Relaxed surfaces of SrCaAs2In4Sb2 (P-3m1)

Miller indices refer to the conventional cell with roughly a = 4.3 Å, c = 18.0 Å. A slab's termination, or an adsorbate's site, needn't be the most stable one. Unless it was free, the lattice is the bulk crystal's, which may come from another functional.

A (10-10) slab (6 As, 3 Ca, 12 In, 6 Sb and 3 Sr atoms), relaxed in r2SCAN+rVV10:
30
Lattice="4.3458 0 0 0 18.2814 0 0 0 27.9453" pbc="T T F"
In 2.173 12.486 8.471
In 2.173 15.243 8.522
Sb 0 10.788 8.609
As 0 16.671 8.955
Sr 2.173 0.281 10.379
Ca 2.173 9.04 10.405
In 0 12.38 11.266
Sb 0 7.147 11.383
In 0 15.231 11.417
As 0 1.998 11.577
In 2.173 5.869 12.64
As 2.173 16.301 12.63
Sb 2.173 11.204 12.661
In 2.173 3.084 12.758
Sr 0 0 13.973
Ca 0 9.141 13.973
In 2.173 15.198 15.187
As 2.173 1.98 15.315
Sb 2.173 7.077 15.284
In 2.173 12.412 15.305
As 0 16.283 16.368
In 0 3.05 16.528
Sb 0 11.134 16.563
In 0 5.901 16.679
Ca 2.173 9.241 17.541
Sr 2.173 18 17.566
As 0 1.611 18.991
Sb 0 7.494 19.337
In 2.173 3.038 19.423
In 2.173 5.795 19.474

A (01-13) slab (16 As, 8 Ca, 32 In, 16 Sb and 8 Sr atoms), relaxed in r2SCAN+rVV10:
80
Lattice="8.6916 0 0 -2.1729 21.487 0 0 0 28.2084" pbc="T T F"
Ca -0.203 7.85 8.089
Sb -0.836 10.905 8.317
Sb 4.953 10.708 8.45
In 1.355 4.299 8.796
In 7.176 4.298 8.853
As 2.151 17.271 9.323
As -0.02 0.264 9.408
As 4.321 0.293 9.361
As 6.508 17.292 9.403
Sr -0.026 19.612 9.41
Sr 4.334 19.604 9.434
Sb 2.31 6.858 9.485
In -0.028 15.683 9.529
In 4.339 15.702 9.526
In 2.179 1.816 9.842
In 6.466 1.79 9.828
Sb 6.282 6.783 9.755
In 4.495 12.95 10.062
In -0.153 12.936 10.181
Ca 2.442 9.8 10.665
Ca 6.528 9.748 11.045
In 0.04 6.312 11.327
In 4.178 6.287 11.582
Sb 2.201 12.701 11.826
Sb 6.473 12.805 12.131
In 2.158 17.627 12.06
In 6.498 17.62 12.14
Sr 8.667 0.048 12.517
Sr 4.344 0.06 12.508
As 6.517 2.385 12.542
As -0.006 19.192 12.529
As 2.151 2.306 12.564
As 4.319 19.188 12.572
In 0.028 3.973 12.917
Sb 0.164 8.719 12.884
In 4.304 3.892 12.987
Sb 4.291 8.75 13.02
In 2.168 15.158 13.341
In 6.432 15.246 13.607
Ca 0.082 11.723 14.054
Ca 4.264 11.741 14.154
In 6.605 8.219 14.602
In 2.178 8.307 14.867
Sb 0.055 14.715 15.188
In 0.042 19.572 15.222
Sb 4.182 14.745 15.324
In 4.318 19.492 15.292
As 0.026 4.277 15.637
As 2.194 21.159 15.644
Sr 2.174 1.918 15.7
Sr 6.543 1.929 15.691
As 4.352 4.273 15.68
As 6.52 21.08 15.667
In 2.187 5.838 16.149
In 6.539 5.845 16.069
Sb 6.565 10.66 16.078
Sb 2.145 10.764 16.383
In 0.168 17.177 16.627
In 4.306 17.153 16.882
Ca 6.509 13.717 17.164
Ca 1.904 13.665 17.543
In 4.499 10.529 18.027
In -0.149 10.515 18.146
In 0.052 0.188 18.38
In 4.34 0.162 18.366
Sb 6.756 16.682 18.453
In 0.007 7.763 18.682
In 4.374 7.782 18.679
Sb 2.036 16.606 18.724
As 2.198 1.685 18.847
As 6.538 1.714 18.801
Sr 0.011 3.86 18.774
Sr 4.372 3.852 18.799
As 6.529 6.172 18.805
As 2.195 6.193 18.885
In 2.991 19.166 19.412
In 5.861 19.167 19.356
Sb -0.607 12.756 19.758
Sb 5.182 12.56 19.892
Ca 4.549 15.615 20.12

A (0001) slab (4 As, 2 Ca, 8 In, 4 Sb and 2 Sr atoms), relaxed in r2SCAN+rVV10 with the first 8 atoms held:
20
Lattice="4.3458 0 0 0 7.5272 0 0 0 30.9008" pbc="T T F"
Sb 2.173 1.255 12.971
Sb 0 5.018 12.971
In 0 2.509 14.289
In 2.173 6.273 14.289
In 0 2.509 17.069
In 2.173 6.273 17.069
As 2.173 1.255 18.199
As 0 5.018 18.199
In 0 5.371 6.952
In 2.173 1.236 8.463
Sb 0 2.872 8.784
Sb 2.173 6.126 8.996
Ca 0 7.47 10.939
Ca 2.173 3.795 11.049
Sr 2.173 3.701 20.112
Sr 0 0.061 20.165
As 0 2.468 22.078
As 2.173 6.382 22.234
In 0 4.947 22.658
In 2.173 1.454 23.831
